Relaxed structures from a DFT study of an O vacancy near the interface of amorphous Al2O3 on bixbyite In2O3(001)

They can include metastable forms and reference structures, such as a clean host or a free molecule. Learned potentials proposed many of the starting structures, and made any amorphous part.

A reaction's end (Al44HIn48O137, charge +1), relaxed in r2SCAN:
230
Lattice="10.1571 0 0 0 10.1571 0 0 0 26.5713" pbc="T T T"
O 6.515 4.073 0.067
O 1.949 4.511 0.245
O 3.877 9.477 0.3
In 2.672 7.782 0.946
In 7.868 2.704 1.102
In 0.083 4.959 1.087
In 7.604 7.764 1.142
In 0.207 9.845 1.056
In 5.281 0.571 1.228
In 2.702 2.791 1.222
In 5.352 5.439 1.257
O 9.303 1.251 2.061
O 1.204 6.451 2.106
O 6.303 9.102 2.111
O 4.207 4.027 2.197
O 4.005 6.793 2.311
O 9.076 8.67 2.443
O 1.719 9.176 2.378
O 3.656 1.336 2.513
O 8.73 4.136 2.461
O 6.796 6.342 2.508
O 6.499 1.747 2.588
O 1.359 3.644 2.654
In 7.818 0.126 3.307
In 2.659 5.246 3.296
In 0.474 7.759 3.63
In 4.914 2.672 3.744
In 9.974 2.67 3.666
In 5.516 7.757 3.657
In 2.663 0.149 3.969
In 7.784 5.217 4.047
O 3.996 8.72 4.728
O 8.74 1.26 4.847
O 1.346 1.691 4.798
O 6.44 3.664 4.81
O 1.721 6.346 4.848
O 9.101 6.802 4.772
O 6.788 9.185 4.831
O 3.652 4.128 4.877
O 4.103 1.325 5.249
O 9.2 4.017 5.234
O 6.314 6.427 5.216
O 1.244 9.1 5.177
In 0.15 0.479 6.198
In 2.681 2.688 6.196
In 7.773 2.679 6.209
In 5.217 4.882 6.217
In 0.154 5.568 6.186
In 2.666 7.765 6.18
In 7.753 7.767 6.184
In 5.229 9.957 6.184
O 6.338 1.341 7.185
O 1.252 4.023 7.176
O 4.091 6.423 7.157
O 9.181 9.104 7.163
O 1.713 1.261 7.549
O 6.791 4.098 7.549
O 8.728 6.334 7.526
O 3.645 9.186 7.513
O 9.102 1.712 7.628
O 1.336 6.799 7.612
O 6.417 8.736 7.603
O 4.021 3.639 7.651
In 7.753 0.147 8.389
In 2.669 5.216 8.376
In 0.489 2.677 8.731
In 4.864 7.769 8.695
In 9.944 7.754 8.712
In 5.572 2.671 8.75
In 2.689 0.141 9.059
In 7.779 5.208 9.059
O 6.409 6.79 9.8
O 1.323 8.732 9.847
O 4.041 1.685 9.902
O 9.111 3.626 9.898
O 3.619 6.346 9.912
O 8.716 9.187 9.934
O 6.797 1.23 9.994
O 1.712 4.109 9.958
O 1.26 1.332 10.321
O 6.381 4.01 10.315
O 9.18 6.412 10.318
O 4.102 9.101 10.306
In 5.212 5.562 11.168
In 2.651 7.771 11.22
In 7.718 7.769 11.218
In 0.133 9.952 11.245
In 5.208 0.465 11.31
In 2.695 2.651 11.254
In 7.778 2.671 11.295
In 0.137 4.857 11.259
O 4.14 4.012 12.146
O 1.199 6.389 12.332
O 6.293 9.08 12.34
O 9.235 1.334 12.351
O 6.752 6.337 12.551
O 3.983 6.823 12.62
O 1.661 9.126 12.649
O 1.411 3.61 12.72
O 9.072 8.72 12.671
O 3.648 1.257 12.796
O 6.46 1.731 12.779
O 8.814 4.061 12.759
In 2.716 5.253 13.332
In 7.772 0.105 13.403
In 10.152 2.617 13.825
In 4.889 2.78 13.756
In 5.476 7.637 13.805
In 0.385 7.688 13.792
In 7.786 5.317 14.051
In 2.654 10.126 14.171
O 3.706 4.205 14.822
O 8.814 6.964 14.904
O 4.203 8.957 14.986
O 6.655 3.482 15.079
O 6.872 9.161 15.114
O 8.882 1.083 15.187
O 6.086 6.115 15.246
O 2.12 6.345 15.217
O 1.422 1.418 15.298
O 1.124 8.89 15.447
O 4.882 1.385 15.53
O 9.215 3.755 15.615
Al 7.957 2.491 15.816
Al 5.396 9.861 15.876
Al 7.972 8.07 16.023
Al 0.067 0.088 16.156
H 5.04 2.041 16.223
Al 2.992 5.007 16.242
Al 6.05 4.705 16.274
O 1.456 4.05 16.466
Al 1.663 7.334 16.653
Al 1.579 2.333 16.842
Al 10.014 4.795 16.862
O 9.142 9.033 16.968
O 4.627 4.041 17.096
O 0.085 6.523 17.226
O 7.323 2.103 17.416
O 7.509 4.84 17.407
O 7.037 7.573 17.419
O 0.517 1.116 17.608
O 2.876 6.178 17.618
O 5.644 9.885 17.584
O 1.448 8.536 18.018
O 2.414 2.801 18.411
O 9.724 3.916 18.449
Al 9.866 8.074 18.398
Al 7.531 6.255 18.48
Al 6.546 0.896 18.649
Al 4.147 3.263 18.58
Al 7.964 3.331 18.62
Al 5.888 8.341 18.672
O 4.151 8.06 18.997
Al 0.731 0.685 19.339
O 4.988 1.845 19.309
Al 3.367 6.28 19.387
Al 2.589 8.74 19.357
Al 1.07 3.593 19.451
O 6.204 6.697 19.502
O 8.879 6.917 19.481
O 4.233 4.627 19.647
O 6.864 9.552 19.641
O 2.453 0.297 19.737
O 6.829 4.087 19.716
O 9.749 9.488 19.658
O 7.736 1.782 19.808
O 0.325 2.168 20.23
O 1.863 4.88 20.293
O 2.071 7.327 20.264
Al 5.897 5.41 20.684
Al 8.284 9.711 20.723
Al 3.949 1.035 20.759
Al 6.454 2.682 20.898
O 4.265 6.318 21.22
Al 8.568 6.742 21.296
Al 3.651 4.269 21.417
O 3.087 2.498 21.468
Al 9.262 2.302 21.597
O 5.572 1.269 21.67
Al 1.654 6.19 21.658
O 3.739 9.53 21.745
O 5.401 3.985 21.791
O 7.288 5.688 21.791
O 7.897 8.33 21.818
O 9.1 0.561 21.99
O 10.051 6.108 22.018
O 7.748 2.996 22.065
Al 3.982 7.761 22.224
O 0.146 3.416 22.504
O 2.494 4.699 22.704
Al 1.825 2.873 22.817
O 2.375 7.4 22.842
O 1.454 0.985 22.879
Al 6.938 4.246 23.122
Al 2.905 0.028 23.171
Al 10.135 0.093 23.392
Al 5.733 1.201 23.441
Al 9.952 4.963 23.441
Al 6.937 8.283 23.38
O 5.214 7.761 23.494
O 0.082 8.59 23.925
O 6.902 10.033 23.949
O 4.096 0.959 24.057
O 6.164 2.746 24.129
O 8.425 4.66 24.186
O 6.117 5.41 24.169
O 7.947 7.354 24.442
Al 1.743 7.733 24.546
O 1.655 3.156 24.582
O 0.855 5.893 24.556
O 2.482 9.386 24.623
O 9.478 1.089 24.745
Al 4.826 6.361 24.907
Al 2.334 4.891 25.149
O 4.112 4.592 25.297
Al 7.471 5.77 25.31
Al 7.919 0.373 25.364
O 3.128 6.821 25.416
Al 9.438 7.778 25.393
Al 0.468 2.268 25.572
Al 5.279 3.279 25.564
Al 3.229 0.496 25.729
O 6.012 6.749 26.287
O 0.88 8.089 26.286
O 8.605 9.168 26.284
O 4.223 2.016 26.396
O 1.592 1.179 26.5
O 6.921 1.21 26.475
O 9.581 3.243 26.536
O 8.793 6.35 26.547

A reaction's end (Al44HIn48O137, charge +1), relaxed in r2SCAN:
230
Lattice="10.1571 0 0 0 10.1571 0 0 0 26.5713" pbc="T T T"
O 1.585 1.099 0.005
O 6.618 4.087 0.075
O 1.963 4.55 0.213
O 3.881 9.438 0.3
In 2.662 7.739 0.917
In 0.096 4.968 1.018
In 7.889 2.701 1.133
In 7.591 7.725 1.141
In 0.213 9.802 1.064
In 5.278 0.542 1.232
In 2.726 2.808 1.17
In 5.292 5.403 1.164
O 9.314 1.219 2.07
O 1.202 6.418 2.113
O 6.306 9.079 2.122
O 4.229 3.994 2.208
O 3.996 6.761 2.291
O 1.729 9.128 2.39
O 3.667 1.316 2.506
O 8.786 4.126 2.467
O 6.77 6.285 2.487
O 9.078 8.627 2.456
O 6.518 1.712 2.609
O 1.4 3.607 2.638
In 7.832 0.091 3.298
In 2.672 5.21 3.271
In 10.017 2.64 3.636
In 0.494 7.724 3.624
In 5.531 7.7 3.626
In 4.929 2.64 3.728
In 2.696 0.11 3.942
In 7.805 5.186 4.016
O 4.031 8.672 4.715
O 8.786 1.213 4.834
O 1.382 1.657 4.788
O 6.472 3.629 4.795
O 9.134 6.754 4.775
O 6.826 9.13 4.828
O 3.673 4.096 4.872
O 1.752 6.301 4.852
O 4.133 1.278 5.243
O 9.24 3.979 5.226
O 6.347 6.39 5.211
O 1.287 9.055 5.178
In 0.198 0.44 6.168
In 2.721 2.644 6.175
In 7.825 2.636 6.17
In 5.254 4.838 6.183
In 0.194 5.519 6.179
In 2.708 7.715 6.163
In 7.795 7.716 6.167
In 5.27 9.902 6.156
O 6.407 1.282 7.111
O 1.297 3.976 7.187
O 4.134 6.369 7.153
O 9.251 9.045 7.153
O 1.765 1.2 7.532
O 6.849 4.058 7.519
O 8.781 6.298 7.527
O 3.699 9.117 7.489
O 9.166 1.665 7.601
O 4.069 3.607 7.613
O 1.39 6.745 7.621
O 6.473 8.68 7.6
In 7.843 0.077 8.331
In 2.722 5.157 8.373
In 0.56 2.604 8.716
In 5.633 2.617 8.663
In 4.932 7.679 8.675
In 10.01 7.708 8.72
In 2.743 0.064 9.03
In 7.825 5.165 9.04
O 6.903 1.197 9.843
O 4.102 1.621 9.756
O 9.19 3.593 9.837
O 6.477 6.724 9.807
O 3.689 6.241 9.927
O 1.397 8.66 9.878
O 1.794 4.028 9.977
O 8.807 9.141 9.952
O 4.177 8.996 10.238
O 1.315 1.251 10.303
O 6.42 3.942 10.268
O 9.263 6.35 10.301
In 5.367 0.359 11.113
In 2.777 2.543 11.229
In 7.886 2.605 11.196
In 5.285 5.456 11.188
In 2.74 7.708 11.24
In 7.826 7.696 11.23
In 0.201 4.795 11.263
In 0.229 9.881 11.312
O 6.42 9.024 12.247
O 4.215 3.876 12.285
O 3.804 1.048 12.436
O 9.309 1.272 12.35
O 1.271 6.313 12.352
O 6.578 1.643 12.504
O 6.841 6.261 12.521
O 8.812 4.051 12.633
O 4.055 6.71 12.602
O 1.431 3.502 12.745
O 9.164 8.618 12.742
O 1.797 9.054 12.694
In 2.774 5.124 13.265
In 7.807 0.081 13.445
In 4.974 2.31 13.69
In 5.574 7.605 13.739
In 10.001 2.675 13.877
In 0.533 7.713 13.856
In 7.67 5.136 14.075
In 2.833 0.055 14.178
O 6.308 3.576 14.817
O 4.427 8.983 14.868
O 7.095 8.817 14.978
O 6.212 1.148 15.082
O 3.545 4.644 15.122
O 8.849 1.11 15.152
O 6.02 6.122 15.177
O 8.934 6.568 15.155
H 2.045 1.93 15.288
O 1.839 6.752 15.252
O 8.816 3.732 15.417
O 0.953 9.158 15.525
O 1.108 2.046 15.576
Al 7.479 2.34 15.693
Al 5.229 4.678 15.739
Al 5.73 9.777 15.732
Al 8.102 7.925 16.108
Al 10.024 0.25 16.295
Al 2.443 5.403 16.261
O 0.958 4.493 16.411
Al 9.515 5.331 16.496
Al 1.461 7.736 16.741
O 8.974 9.167 17.064
O 4.866 3.922 17.208
Al 0.88 2.89 17.252
O 10.114 6.867 17.349
O 6.995 7.554 17.401
O 5.684 9.938 17.445
O 7.353 2.177 17.466
O 8.036 5.006 17.487
O 2.822 6.42 17.625
O 0.317 1.229 17.741
O 1.305 8.834 18.141
O 2.265 3.103 18.44
Al 8.074 3.466 18.499
O 9.89 3.683 18.547
Al 7.425 6.257 18.518
Al 9.688 8.255 18.533
Al 5.848 8.424 18.549
Al 6.478 0.953 18.608
Al 4.074 3.314 18.567
O 4.126 8.272 18.964
O 4.909 1.873 19.329
Al 3.65 6.482 19.319
O 5.897 6.6 19.304
Al 0.65 0.733 19.425
Al 2.557 8.877 19.378
O 8.67 7.064 19.559
O 6.74 9.543 19.591
O 6.892 4.1 19.652
O 4.104 4.678 19.685
O 2.403 0.409 19.813
Al 1.1 3.62 19.762
O 9.626 9.589 19.802
O 7.646 1.605 19.926
O 2.098 7.358 20.141
O 0.343 2.161 20.452
Al 5.833 5.38 20.628
Al 8.079 9.981 20.737
Al 3.929 1.108 20.779
O 1.796 4.846 20.791
Al 6.483 2.686 20.876
O 4.283 6.379 21.243
Al 8.412 6.924 21.341
O 3.05 2.538 21.503
Al 3.593 4.349 21.547
Al 1.464 6.459 21.507
O 5.558 1.296 21.706
O 5.406 3.99 21.744
O 7.17 5.8 21.744
Al 9.322 2.361 21.801
O 3.707 9.53 21.758
O 7.735 8.502 21.851
O 7.779 3.108 22.036
O 9.925 6.258 22.013
O 9.009 0.638 22.131
Al 3.966 7.778 22.261
O 0.232 3.482 22.681
O 2.314 7.385 22.786
O 1.42 0.974 22.932
Al 1.925 2.853 22.985
Al 6.878 4.309 23.076
Al 2.872 0.02 23.178
O 2.873 4.476 23.183
Al 10.099 0.085 23.425
Al 9.912 5.057 23.428
Al 6.862 8.361 23.424
Al 5.681 1.239 23.467
O 5.154 7.807 23.569
O 0.065 8.575 23.936
O 6.826 10.078 24.033
O 4.042 0.972 24.071
O 6.137 2.785 24.128
O 8.375 4.729 24.14
O 6.054 5.431 24.165
O 7.904 7.393 24.435
O 0.875 5.88 24.524
Al 1.715 7.685 24.531
O 2.481 9.337 24.62
O 1.731 2.998 24.748
O 9.465 1.051 24.817
Al 4.831 6.421 24.938
Al 2.437 4.809 25.064
Al 7.441 5.785 25.295
Al 7.889 0.377 25.407
O 3.123 6.807 25.37
Al 9.404 7.791 25.393
Al 0.464 2.196 25.639
Al 5.35 3.266 25.629
O 4.229 4.647 25.649
Al 3.214 0.46 25.734
O 6.04 6.792 26.296
O 0.86 8.063 26.294
O 8.576 9.161 26.317
O 4.246 1.983 26.409
O 6.905 1.241 26.507
O 8.792 6.347 26.52
O 9.587 3.22 26.555

A reaction's end (Al44HIn48O137, charge +1), relaxed in r2SCAN:
230
Lattice="10.1571 0 0 0 10.1571 0 0 0 26.5713" pbc="T T T"
O 6.528 4.074 0.075
O 1.971 4.514 0.267
O 3.893 9.471 0.318
In 2.685 7.776 0.958
In 7.883 2.708 1.107
In 0.097 4.964 1.085
In 7.616 7.76 1.149
In 0.219 9.837 1.065
In 5.295 0.57 1.238
In 2.714 2.788 1.236
In 5.358 5.439 1.257
O 9.316 1.251 2.061
O 1.214 6.449 2.114
O 6.317 9.101 2.115
O 4.221 4.025 2.203
O 4.018 6.79 2.321
O 1.732 9.172 2.387
O 3.672 1.335 2.521
O 8.746 4.14 2.459
O 6.806 6.34 2.508
O 9.088 8.668 2.451
O 6.514 1.748 2.595
O 1.373 3.644 2.665
In 7.831 0.127 3.308
In 2.671 5.246 3.3
In 0.49 7.76 3.636
In 4.929 2.673 3.747
In 9.986 2.671 3.665
In 5.529 7.758 3.657
In 2.676 0.15 3.972
In 7.799 5.219 4.045
O 4.01 8.722 4.73
O 8.754 1.263 4.843
O 1.36 1.694 4.796
O 6.455 3.671 4.804
O 9.114 6.802 4.77
O 6.8 9.188 4.83
O 3.667 4.133 4.88
O 1.739 6.35 4.852
O 9.216 4.021 5.232
O 6.326 6.431 5.214
O 1.261 9.102 5.182
O 4.114 1.329 5.251
In 0.166 0.485 6.194
In 2.695 2.693 6.192
In 7.787 2.684 6.201
In 5.23 4.889 6.215
In 0.17 5.572 6.183
In 2.684 7.77 6.183
In 7.765 7.769 6.179
In 5.239 9.957 6.181
O 9.194 9.108 7.144
O 6.348 1.347 7.166
O 1.272 4.033 7.173
O 4.11 6.429 7.168
O 1.729 1.269 7.545
O 6.804 4.104 7.533
O 8.745 6.343 7.518
O 3.659 9.194 7.516
O 9.118 1.715 7.617
O 4.03 3.647 7.648
O 1.356 6.801 7.608
O 6.428 8.736 7.599
In 7.764 0.153 8.364
In 2.687 5.228 8.381
In 0.505 2.692 8.717
In 5.577 2.672 8.733
In 4.877 7.78 8.704
In 9.969 7.769 8.695
In 7.795 5.213 9.042
In 2.698 0.153 9.061
O 6.422 6.787 9.8
O 1.34 8.743 9.833
O 4.038 1.711 9.915
O 9.13 3.65 9.852
O 3.634 6.354 9.936
O 8.728 9.199 9.905
O 6.806 1.232 9.957
O 1.729 4.133 9.96
O 1.266 1.36 10.312
O 6.38 4.013 10.277
O 9.221 6.43 10.298
O 4.114 9.116 10.305
In 7.797 2.683 11.244
In 5.23 5.542 11.171
In 2.669 7.785 11.237
In 7.747 7.761 11.185
In 0.124 9.989 11.214
In 5.214 0.493 11.292
In 2.687 2.683 11.274
In 0.159 4.883 11.258
O 4.15 4.025 12.188
O 6.292 9.081 12.3
O 9.243 1.363 12.378
O 1.212 6.41 12.43
O 6.83 6.28 12.533
O 8.772 4.098 12.618
O 9.046 8.757 12.616
O 1.662 9.165 12.574
O 6.457 1.771 12.692
O 1.384 3.635 12.725
O 4.005 6.834 12.665
O 3.641 1.288 12.835
In 7.744 0.126 13.357
In 2.728 5.246 13.376
In 5.618 7.569 13.725
In 4.901 2.761 13.805
In 0.35 7.796 13.78
In 10.011 2.764 13.861
In 2.421 0.167 14.117
In 7.876 5.268 14.097
O 3.661 4.16 14.865
O 8.84 7.007 14.865
O 6.797 8.968 15.046
O 6.634 3.557 15.079
O 4.038 8.948 15.053
O 8.629 1.107 15.21
O 5.608 1.241 15.323
O 1.206 1.638 15.258
O 6.104 6.141 15.261
H 3.522 8.146 15.325
O 0.948 9.2 15.253
O 9.243 4.109 15.352
O 2.442 6.564 15.444
Al 7.165 1.999 15.755
Al 5.423 9.775 15.859
Al 7.973 8.027 16.007
Al 10.048 0.22 16.118
Al 6.073 4.742 16.29
Al 3.084 4.984 16.335
O 1.452 4.148 16.452
Al 1.483 2.426 16.841
Al 9.962 4.821 16.772
O 9.084 9.071 16.95
Al 1.684 7.1 16.964
O 4.642 4.143 17.152
O 0.012 6.521 17.239
O 7.534 4.838 17.421
O 7.054 7.553 17.42
O 7.215 2.036 17.52
O 0.488 1.138 17.598
O 5.561 9.786 17.57
O 2.8 5.996 17.843
O 1.422 8.486 18.05
O 2.392 2.835 18.389
O 9.729 3.87 18.352
Al 9.791 8.173 18.402
Al 7.958 3.346 18.494
Al 7.58 6.268 18.479
Al 4.15 3.232 18.582
Al 6.431 0.797 18.698
Al 5.828 8.244 18.663
O 4.1 7.987 19.017
Al 0.7 0.722 19.337
O 4.913 1.763 19.313
Al 1.059 3.634 19.434
O 6.168 6.566 19.428
Al 2.563 8.716 19.414
Al 3.344 6.205 19.542
O 8.88 6.959 19.497
O 6.753 9.425 19.643
O 9.689 9.552 19.635
O 6.859 3.919 19.718
O 4.245 4.531 19.736
O 2.405 0.283 19.755
O 7.676 1.498 19.944
O 0.303 2.217 20.231
O 1.841 4.893 20.33
O 2.07 7.331 20.361
Al 5.929 5.317 20.657
Al 8.185 9.855 20.69
Al 3.928 1.007 20.781
Al 6.513 2.583 20.942
O 4.291 6.279 21.249
Al 8.568 6.8 21.316
O 3.101 2.468 21.524
Al 3.714 4.206 21.5
O 5.555 1.231 21.709
Al 9.321 2.296 21.666
O 7.315 5.675 21.742
Al 1.646 6.171 21.724
O 5.465 3.939 21.829
O 7.879 8.388 21.814
O 3.716 9.507 21.753
O 9.141 0.558 22.02
O 7.791 2.973 22.095
O 10.039 6.121 22.054
Al 3.989 7.738 22.237
O 0.181 3.421 22.567
O 2.533 4.672 22.745
O 1.466 0.975 22.912
Al 1.851 2.855 22.868
O 2.404 7.363 22.897
Al 6.943 4.233 23.126
Al 2.911 0.007 23.197
Al 10.148 0.07 23.41
Al 6.942 8.302 23.379
Al 5.73 1.189 23.477
Al 9.94 4.969 23.467
O 5.219 7.773 23.506
O 0.1 8.568 23.941
O 6.908 10.038 23.976
O 4.097 0.939 24.086
O 6.169 2.738 24.148
O 8.415 4.656 24.2
O 6.119 5.419 24.152
O 7.953 7.357 24.434
O 1.705 3.123 24.63
O 0.872 5.863 24.575
Al 1.755 7.72 24.581
O 2.483 9.375 24.653
O 9.498 1.072 24.77
Al 4.835 6.365 24.912
Al 2.353 4.87 25.166
O 4.133 4.592 25.318
Al 7.466 5.778 25.308
Al 7.931 0.374 25.38
Al 9.438 7.777 25.401
O 3.142 6.817 25.453
Al 0.486 2.251 25.593
Al 5.292 3.272 25.585
Al 3.236 0.487 25.751
O 6.025 6.747 26.287
O 0.881 8.074 26.304
O 8.61 9.163 26.295
O 4.233 2.011 26.412
O 1.603 1.164 26.531
O 6.933 1.214 26.488
O 9.6 3.243 26.538
O 8.797 6.348 26.544

A reaction's end (Al44HIn48O137, charge +1), relaxed in r2SCAN:
230
Lattice="10.1571 0 0 0 10.1571 0 0 0 26.5713" pbc="T T T"
O 6.492 4.044 0.114
O 1.965 4.53 0.272
O 3.879 9.486 0.336
In 2.679 7.782 0.943
In 7.875 2.705 1.107
In 0.082 4.973 1.073
In 7.6 7.765 1.133
In 0.212 9.843 1.056
In 5.292 0.581 1.238
In 2.705 2.794 1.229
In 5.345 5.441 1.248
O 9.313 1.25 2.085
O 1.198 6.446 2.131
O 6.307 9.104 2.129
O 4.203 4.04 2.224
O 4.005 6.799 2.328
O 1.718 9.175 2.404
O 3.662 1.342 2.539
O 8.741 4.141 2.474
O 6.793 6.345 2.517
O 9.073 8.667 2.46
O 6.506 1.748 2.616
O 1.371 3.637 2.678
In 7.824 0.126 3.312
In 2.656 5.249 3.302
In 0.478 7.765 3.638
In 9.977 2.674 3.67
In 5.518 7.761 3.658
In 4.916 2.678 3.752
In 2.664 0.153 3.98
In 7.788 5.223 4.048
O 1.346 1.697 4.826
O 6.442 3.674 4.824
O 9.106 6.807 4.794
O 4.004 8.722 4.755
O 6.792 9.19 4.849
O 8.742 1.264 4.864
O 3.654 4.136 4.902
O 1.729 6.352 4.872
O 6.317 6.434 5.231
O 1.25 9.104 5.205
O 4.101 1.33 5.273
O 9.203 4.025 5.253
In 0.153 0.487 6.211
In 2.684 2.697 6.209
In 7.777 2.686 6.218
In 5.219 4.89 6.227
In 0.158 5.578 6.202
In 2.671 7.77 6.201
In 7.755 7.773 6.194
In 5.23 9.958 6.195
O 6.339 1.348 7.186
O 1.261 4.037 7.197
O 4.097 6.428 7.187
O 9.184 9.11 7.178
O 8.73 6.35 7.545
O 3.646 9.193 7.545
O 1.72 1.27 7.579
O 9.112 1.714 7.641
O 6.793 4.108 7.554
O 1.338 6.807 7.641
O 6.415 8.739 7.622
O 4.021 3.646 7.672
In 7.755 0.151 8.394
In 2.676 5.226 8.407
In 0.501 2.687 8.746
In 4.866 7.779 8.73
In 9.947 7.77 8.74
In 5.568 2.678 8.76
In 2.687 0.153 9.094
In 7.77 5.229 9.07
O 6.412 6.809 9.835
O 4.024 1.709 9.94
O 9.114 3.647 9.859
O 3.626 6.363 9.94
O 1.324 8.747 9.877
O 8.719 9.197 9.946
O 6.791 1.247 9.958
O 1.716 4.112 9.979
O 6.37 4.035 10.294
O 9.189 6.422 10.325
O 4.099 9.128 10.332
O 1.257 1.345 10.352
In 5.226 5.565 11.224
In 5.202 0.505 11.33
In 2.676 2.662 11.328
In 7.785 2.693 11.264
In 0.133 4.858 11.278
In 2.662 7.79 11.262
In 7.737 7.769 11.263
In 0.126 9.978 11.29
O 4.136 4.007 12.164
O 1.212 6.409 12.329
O 6.296 9.103 12.302
O 9.203 1.364 12.364
O 8.753 4.099 12.633
O 6.787 6.329 12.584
O 3.996 6.824 12.638
O 6.434 1.787 12.655
O 1.355 3.626 12.745
O 9.087 8.765 12.666
O 1.685 9.158 12.658
O 3.628 1.288 12.868
In 7.718 0.134 13.407
In 2.703 5.246 13.366
In 4.915 2.753 13.841
In 5.503 7.638 13.824
In 0.419 7.72 13.807
In 10.003 2.719 13.91
In 7.866 5.289 14.132
In 2.589 0.024 14.257
O 3.792 4.257 14.809
O 8.858 7.021 14.816
O 4.196 9.025 14.932
O 6.872 9.008 15.028
O 1.118 1.4 15.095
O 6.673 3.608 15.062
O 8.669 1.129 15.175
O 2.113 6.325 15.22
O 5.762 1.287 15.253
O 9.296 4.137 15.339
O 6.11 6.185 15.26
O 1.126 8.918 15.444
Al 7.255 2.063 15.768
Al 5.454 9.843 15.821
Al 8.008 8.038 15.984
Al 0.001 0.171 16.098
Al 6.014 4.772 16.27
Al 3.029 4.952 16.275
H 3.299 1.476 16.356
O 1.549 3.92 16.39
Al 10.151 4.785 16.729
Al 1.649 7.307 16.677
Al 1.857 2.175 16.753
O 9.133 9.072 16.907
O 4.607 4.129 17.119
O 0.06 6.524 17.163
O 7.46 4.868 17.39
O 7.083 7.584 17.39
O 0.624 1.093 17.532
O 7.29 2.065 17.528
O 5.624 9.835 17.537
O 2.812 6.134 17.631
O 1.439 8.507 18.029
O 9.739 3.945 18.323
Al 7.98 3.446 18.435
Al 7.601 6.293 18.436
Al 9.844 8.155 18.381
O 2.409 2.832 18.465
Al 4.146 3.217 18.556
Al 5.853 8.27 18.623
Al 6.478 0.815 18.695
O 4.128 7.994 18.97
Al 0.74 0.725 19.285
O 4.97 1.795 19.328
Al 1.065 3.625 19.378
Al 3.312 6.215 19.406
O 6.211 6.598 19.414
Al 2.593 8.729 19.353
O 8.91 6.955 19.465
O 6.774 9.426 19.625
O 9.709 9.561 19.6
O 2.442 0.285 19.749
O 6.905 3.93 19.715
O 4.263 4.571 19.664
O 7.694 1.473 19.992
O 0.288 2.214 20.176
O 1.853 4.927 20.242
O 2.095 7.352 20.312
Al 5.932 5.335 20.618
Al 8.21 9.86 20.664
Al 3.932 1.026 20.765
Al 6.503 2.586 20.917
O 4.288 6.278 21.217
Al 8.571 6.8 21.277
Al 3.704 4.252 21.436
O 3.102 2.494 21.501
Al 9.288 2.292 21.595
O 5.543 1.246 21.714
O 7.312 5.689 21.738
Al 1.658 6.189 21.655
O 5.455 3.956 21.793
O 7.895 8.39 21.798
O 3.737 9.516 21.759
O 9.162 0.558 22.01
O 10.052 6.134 22.02
O 7.773 2.968 22.095
Al 3.992 7.739 22.196
O 0.165 3.414 22.516
O 2.501 4.693 22.686
Al 1.843 2.874 22.825
O 1.488 0.99 22.928
O 2.404 7.372 22.867
Al 6.945 4.248 23.093
Al 2.931 0.013 23.193
Al 6.944 8.31 23.347
Al 0.004 0.09 23.395
Al 9.96 4.973 23.42
Al 5.733 1.203 23.467
O 5.221 7.76 23.488
O 0.111 8.586 23.947
O 6.906 10.041 23.971
O 4.109 0.944 24.105
O 6.171 2.746 24.154
O 8.434 4.679 24.175
O 6.126 5.41 24.163
O 7.953 7.386 24.432
Al 1.76 7.726 24.546
O 1.677 3.163 24.604
O 0.865 5.887 24.568
O 2.497 9.374 24.651
O 9.497 1.075 24.771
Al 4.836 6.378 24.889
Al 2.338 4.888 25.161
O 4.119 4.603 25.308
Al 7.489 5.806 25.267
Al 7.93 0.372 25.369
O 3.141 6.829 25.449
Al 9.45 7.788 25.391
Al 0.478 2.266 25.571
Al 5.278 3.284 25.572
Al 3.236 0.491 25.743
O 6.027 6.751 26.287
O 0.882 8.09 26.318
O 8.613 9.165 26.301
O 4.228 2.022 26.425
O 1.599 1.184 26.525
O 6.945 1.192 26.508
O 8.796 6.354 26.54
O 9.597 3.24 26.551
